Relaxed structures: ZnO/Mg0.3125Cd0.25Zn0.4375O on ZnO(0001)

Each layer is strained to the substrate's lattice, and an alloy is one quasirandom cell.

Bulk Mg0.3125Cd0.25Zn0.4375O, strained in its (0001) plane (4 Cd, 5 Mg, 16 O and 7 Zn atoms), relaxed in r2SCAN+rVV10:
32
Lattice="6.456 0 0 -3.228 5.5911 0 0 0 10.9903" pbc="T T T"
O 1.632 1.045 0.514
O 0.126 3.702 0.534
O 4.857 0.917 0.626
O 3.161 3.717 0.841
Mg 0.021 1.885 1.221
Zn 3.243 1.836 1.321
Zn 1.585 4.683 1.426
Cd -1.512 4.72 1.512
O -0.004 2.034 3.165
O 3.208 1.981 3.268
O 1.592 4.55 3.404
O -1.617 4.565 3.661
Mg 3.195 3.709 4.133
Cd 4.867 0.971 4.178
Mg 0.016 3.7 4.154
Cd 1.561 1.029 4.271
O 0.017 3.665 6.139
O 3.187 3.694 6.14
O 4.843 0.913 6.343
O 1.583 0.927 6.421
Zn -1.617 4.583 6.832
Zn 3.233 1.878 6.947
Mg 1.588 4.615 6.876
Zn -0.036 1.883 7.023
O -1.5 4.683 8.796
O 1.522 4.711 8.809
O 3.25 1.753 8.884
O -0.04 1.84 8.985
Zn 1.62 0.911 9.534
Mg 4.813 0.884 9.62
Zn 0.025 3.73 9.575
Cd 3.228 3.745 9.699

A superlattice of the two layers (7 Cd, 8 Mg, 48 O and 33 Zn atoms), relaxed in r2SCAN:
96
Lattice="6.456 0 0 -3.228 5.5911 0 0 0 32.1245" pbc="T T T"
O 3.186 3.656 0.545
O 0.003 3.651 0.57
O 1.594 0.882 0.848
O 4.828 0.888 0.791
Zn -1.638 4.548 1.263
Zn 1.599 4.576 1.31
Zn -0.024 1.852 1.394
Zn 3.216 1.855 1.374
O -1.626 4.591 3.243
O -0.011 1.833 3.341
O 3.225 1.832 3.326
O 1.604 4.603 3.273
Zn 1.609 0.864 3.905
Zn 4.834 0.874 3.936
Zn -0.015 3.701 3.952
Zn 3.221 3.696 3.952
O 1.615 0.893 5.875
O 4.841 0.895 5.898
O -0.002 3.701 5.908
O 3.228 3.7 5.907
Zn 0.005 1.827 6.528
Zn 3.224 1.828 6.53
Zn -1.615 4.633 6.549
Zn 1.613 4.628 6.55
O 0.013 1.849 8.49
O 3.233 1.85 8.493
O -1.606 4.648 8.507
O 1.622 4.644 8.509
Zn 1.623 0.921 9.149
Zn 4.851 0.924 9.131
Zn 0.006 3.709 9.142
Zn 3.238 3.71 9.142
O 1.625 0.946 11.11
O 4.854 0.948 11.089
O 0.008 3.733 11.104
O 3.242 3.735 11.103
Zn -1.603 4.672 11.75
Zn 1.624 4.677 11.723
Zn 0.005 1.871 11.757
Zn 3.246 1.872 11.75
O -0.009 1.877 13.717
O 3.248 1.879 13.709
O -1.605 4.683 13.713
O 1.622 4.698 13.679
Zn 1.624 0.959 14.339
Zn 0.022 3.756 14.325
Zn 3.221 3.753 14.329
Zn 4.841 0.94 14.393
O 1.608 1.07 16.286
O 0.108 3.717 16.267
O 3.133 3.727 16.272
O 4.858 0.951 16.375
Mg 0.009 1.918 16.939
Zn 3.231 1.904 16.953
Zn 1.615 4.677 17.042
Cd -1.597 4.688 17.137
O -0.007 2.08 18.865
O 3.222 2.072 18.901
O 1.611 4.577 19.036
O -1.619 4.606 19.304
Cd 4.848 1 19.79
Mg 0.02 3.761 19.786
Mg 3.2 3.766 19.797
Cd 1.593 1.074 19.88
O 0.035 3.711 21.767
O 3.194 3.728 21.79
O 4.851 0.942 21.966
O 1.597 0.956 22.04
Zn -1.603 4.616 22.443
Mg 1.601 4.655 22.5
Zn -0.024 1.917 22.612
Zn 3.242 1.902 22.564
O -1.487 4.703 24.411
O 1.533 4.736 24.427
O 3.267 1.767 24.505
O -0.028 1.859 24.584
Zn 1.629 0.932 25.127
Mg 4.833 0.906 25.216
Zn 0.036 3.743 25.168
Cd 3.239 3.763 25.291
O 1.626 1.05 27.107
O 0.131 3.699 27.121
O 4.867 0.924 27.209
O 3.164 3.716 27.428
Mg 0.022 1.89 27.803
Zn 3.245 1.834 27.884
Zn 1.588 4.687 27.987
Cd -1.508 4.718 28.076
O -0.017 2.037 29.748
O 3.2 1.969 29.837
O 1.577 4.547 29.968
O -1.634 4.548 30.23
Cd 4.856 0.96 30.74
Mg 0.005 3.708 30.715
Mg 3.173 3.7 30.67
Cd 1.552 1.012 30.815

A superlattice of the two layers (6 Cd, 8 Mg, 48 O and 34 Zn atoms), relaxed in r2SCAN:
96
Lattice="6.456 0 0 -3.228 5.5911 0 0 0 32.1245" pbc="T T T"
O -1.619 4.589 0.571
O 1.611 4.598 0.59
O -0.009 1.828 0.67
O 3.229 1.83 0.651
Zn 1.614 0.863 1.245
Zn 4.835 0.865 1.271
Zn -0.005 3.699 1.287
Zn 3.225 3.695 1.287
O 1.612 0.889 3.221
O 4.837 0.89 3.239
O -0.004 3.698 3.248
O 3.225 3.697 3.247
Zn 0 1.824 3.873
Zn 3.222 1.825 3.879
Zn -1.617 4.628 3.899
Zn 1.611 4.625 3.901
O -0.009 1.835 5.844
O 3.217 1.835 5.848
O -1.623 4.633 5.863
O 1.605 4.631 5.864
Zn 1.603 0.907 6.506
Zn 4.833 0.908 6.501
Zn -0.009 3.694 6.503
Zn 3.219 3.695 6.505
O 1.594 0.918 8.472
O 4.823 0.918 8.469
O -0.021 3.705 8.47
O 3.208 3.706 8.47
Zn -0.021 1.845 9.13
Zn 3.209 1.845 9.129
Zn -1.636 4.642 9.112
Zn 1.592 4.642 9.111
O -0.026 1.861 11.099
O 3.205 1.861 11.098
O -1.64 4.66 11.075
O 1.588 4.66 11.074
Zn 1.589 0.924 11.742
Zn 4.815 0.921 11.749
Zn -0.026 3.737 11.726
Zn 3.201 3.736 11.727
O 1.601 0.926 13.711
O 4.826 0.922 13.717
O -0.017 3.763 13.686
O 3.21 3.76 13.688
Zn -0.013 1.889 14.298
Zn 3.214 1.889 14.311
Zn -1.632 4.658 14.389
Zn 1.598 4.653 14.393
O -0.001 2.043 16.229
O 3.22 2.042 16.244
O -1.619 4.571 16.358
O 1.612 4.565 16.365
Mg -0.006 3.763 17.04
Cd 1.603 0.975 17.147
Cd 4.842 0.978 17.131
Mg 3.229 3.767 17.053
O 0.021 3.751 19.037
O 3.224 3.767 19.06
O 1.606 0.983 19.319
O 4.859 0.966 19.301
Zn -1.594 4.651 19.773
Mg 1.609 4.668 19.779
Zn 3.245 1.94 19.851
Zn -0.01 1.953 19.895
O -1.476 4.729 21.733
O 1.544 4.748 21.714
O 3.271 1.798 21.797
O -0.016 1.887 21.875
Zn 1.637 0.964 22.431
Mg 4.841 0.927 22.494
Zn 0.052 3.764 22.479
Cd 3.245 3.787 22.605
O 1.64 1.07 24.414
O 0.144 3.715 24.434
O 4.881 0.937 24.5
O 3.179 3.733 24.743
Mg 0.034 1.904 25.113
Zn 3.264 1.848 25.189
Zn 1.601 4.706 25.298
Cd -1.494 4.74 25.389
O 0 2.039 27.063
O 3.218 1.973 27.145
O 1.591 4.551 27.287
O -1.616 4.557 27.545
Mg 0.017 3.709 28.034
Mg 3.193 3.703 27.984
Cd 1.573 1.021 28.138
Cd 4.872 0.968 28.059
O 0.028 3.663 30.021
O 3.185 3.668 29.993
O 4.84 0.88 30.237
O 1.605 0.888 30.298
Zn -1.626 4.545 30.703
Zn -0.022 1.86 30.842
Zn 3.238 1.865 30.815
Mg 1.611 4.585 30.758
